Relaxed structures: R-3m LiCoO2(10-14) on Fd-3m Si(100)

2 cells of LiCoO2(10-14) on 2 of Si(100), with [20-2-1] along [001]; the film is strained by −3.1% and −3.7% in the plane and +2.9% along its normal. The learned potential PET-MAD placed the film on the substrate, for up to three pairs of terminations. DFT then relaxed up to 6 Å on each side of the interface, with the rest of the substrate held and the rest of the film rigid, and the same atoms of each slab alone.

The interface (18 Co, 4 H, 18 Li, 36 O and 34 Si atoms), relaxed in r2SCAN+rVV10:
110
Lattice="3.8403 3.8403 0 -3.8403 3.8403 0 0 0 56" pbc="T T F"
H -1.918 5.5 7.195
H 1.923 5.5 7.195
H -1.926 3.691 8.345
H 1.915 3.691 8.345
Si -1.92 2.223 8.569
Si 1.92 2.223 8.569
Si -0.001 1.895 9.86
Si -0.001 5.736 9.86
Si 0 3.818 11.216
Si 0 7.658 11.216
Si -1.921 3.842 12.572
Si 1.92 3.842 12.572
Si -1.92 1.92 13.927
Si 1.92 1.92 13.927
Si 0 1.92 15.285
Si 0 5.76 15.285
Si 0 0 16.642
Si 0 3.84 16.642
Si -1.92 3.84 18
Si 1.92 3.84 18
Si -1.92 1.92 19.358
Si 1.92 1.92 19.358
Si 0 1.92 20.716
Si 0 5.76 20.716
Si 0 0 22.073
Si 0 3.84 22.073
Si -1.92 3.84 23.431
Si 1.92 3.84 23.431
Si -1.92 1.92 24.789
Si 1.92 1.92 24.789
Si 0.006 1.912 26.095
Si -0.007 5.756 26.197
Si -0.008 0.066 27.513
Si -0.003 3.76 27.502
Si -1.922 3.815 28.871
Si 1.905 3.838 28.887
Si -1.198 5.74 29.966
Si 1.146 5.756 30.045
O 1.289 5.753 31.743
Co -0.699 5.787 32.143
O 3.163 3.83 32.188
Li -0.606 1.918 32.328
Li -2.586 3.887 32.331
Co 1.314 3.864 32.264
O -0.59 3.914 32.407
O 1.341 2.03 32.502
O 1.288 3.909 34.144
Li 3.28 3.902 34.248
Co -0.567 3.934 34.329
O -0.589 5.804 34.284
Co 1.365 2.024 34.368
O -0.533 2.044 34.473
O -2.441 3.982 34.485
Li 1.316 5.841 34.527
O 1.323 1.989 36.292
O -0.589 3.901 36.268
Co -0.551 2.026 36.4
Co -2.47 3.951 36.405
Li -0.559 5.873 36.357
Li 1.362 3.93 36.492
O 3.331 3.991 36.538
O 1.411 5.906 36.533
O -0.576 2.004 38.323
O -2.496 3.925 38.323
Li 1.386 2.043 38.448
Li -0.534 3.963 38.448
Co 3.306 3.963 38.449
Co 1.386 5.883 38.449
O 1.428 4.002 38.575
O -0.492 5.922 38.575
O 3.276 3.936 40.369
O 1.356 5.856 40.369
Li -0.522 2.055 40.495
Li -2.442 3.975 40.495
Co 1.398 3.975 40.495
Co -0.523 5.895 40.495
O 1.44 2.094 40.621
O -0.48 4.014 40.621
O 1.368 3.948 42.416
O -0.552 5.868 42.416
Co 1.41 2.067 42.541
Co -0.511 3.987 42.541
Li 3.33 3.987 42.541
Li 1.41 5.907 42.541
O -0.469 2.106 42.668
O -2.389 4.026 42.668
O 1.38 2.04 44.462
O -0.54 3.96 44.462
Co -0.499 2.078 44.588
Co -2.419 3.999 44.588
Li 1.422 3.999 44.587
Li -0.498 5.919 44.587
O 3.384 4.037 44.714
O 1.463 5.958 44.714
O -0.519 2.058 46.497
O -2.439 3.978 46.497
Co 3.37 4.027 46.65
Co 1.45 5.947 46.65
Li 1.417 2.075 46.725
Li -0.503 3.995 46.725
O 1.502 4.078 46.816
O -0.418 5.998 46.816
Co 1.452 4.031 48.65
O 3.351 4.008 48.585
O 1.431 5.928 48.585
Co -0.468 5.951 48.65
Li -0.42 2.155 48.818
O 1.538 2.195 48.805
Li -2.341 4.075 48.818
O -0.382 4.115 48.805

The strained slab of R-3m LiCoO2(10-14) alone (18 Co, 18 Li and 36 O atoms), relaxed in r2SCAN+rVV10:
72
Lattice="3.8403 3.8403 0 -3.8403 3.8403 0 0 0 30.24" pbc="T T F"
Li -0.603 1.962 6.848
O 3.198 3.842 6.824
Li -2.522 3.882 6.848
O 1.278 5.762 6.824
O 1.387 2.031 7.048
Co 1.367 3.931 6.974
O -0.533 3.951 7.048
Co -0.553 5.851 6.974
O 1.308 3.871 8.816
O -0.613 5.792 8.816
Li 3.304 3.947 8.891
Li 1.383 5.867 8.893
Co 1.359 2.003 8.969
Co -0.561 3.923 8.969
O -0.513 2.051 9.119
O -2.433 3.971 9.119
O 1.344 1.987 10.895
O -0.577 3.908 10.895
Co -0.537 2.027 11.028
Co -2.457 3.948 11.028
Li 1.383 3.947 11.064
Li -0.537 5.867 11.063
O 3.346 3.99 11.16
O 1.426 5.91 11.16
O -0.559 2.007 12.951
O -2.479 3.928 12.951
Li 1.403 2.046 13.076
Li -0.517 3.966 13.076
Co 3.323 3.966 13.076
Co 1.403 5.886 13.076
O 1.445 4.005 13.203
O -0.475 5.925 13.203
O 3.293 3.939 14.997
O 1.373 5.86 14.997
Li -0.505 2.058 15.122
Li -2.425 3.978 15.122
Co 1.415 3.978 15.123
Co -0.506 5.898 15.123
O 1.457 2.097 15.249
O -0.464 4.017 15.249
O 1.385 3.951 17.043
O -0.535 5.871 17.043
Co 1.427 2.07 17.169
Co -0.494 3.99 17.169
Li 3.347 3.99 17.169
Li 1.427 5.91 17.169
O -0.452 2.109 17.295
O -2.372 4.029 17.295
O 1.397 2.043 19.09
O -0.523 3.963 19.09
Co -0.482 2.082 19.215
Co -2.402 4.002 19.215
Li 1.439 4.002 19.215
Li -0.481 5.922 19.215
O 3.401 4.041 19.342
O 1.48 5.961 19.342
O -0.502 2.061 21.125
O -2.422 3.981 21.125
Co 3.388 4.03 21.277
Co 1.467 5.95 21.277
Li 1.434 2.078 21.352
Li -0.486 3.998 21.352
O 1.519 4.081 21.443
O -0.401 6.002 21.443
O 3.368 4.011 23.212
O 1.448 5.931 23.212
Co 1.469 4.034 23.277
Co -0.451 5.954 23.277
Li -0.403 2.158 23.446
O 1.555 2.198 23.433
Li -2.324 4.079 23.446
O -0.365 4.119 23.433
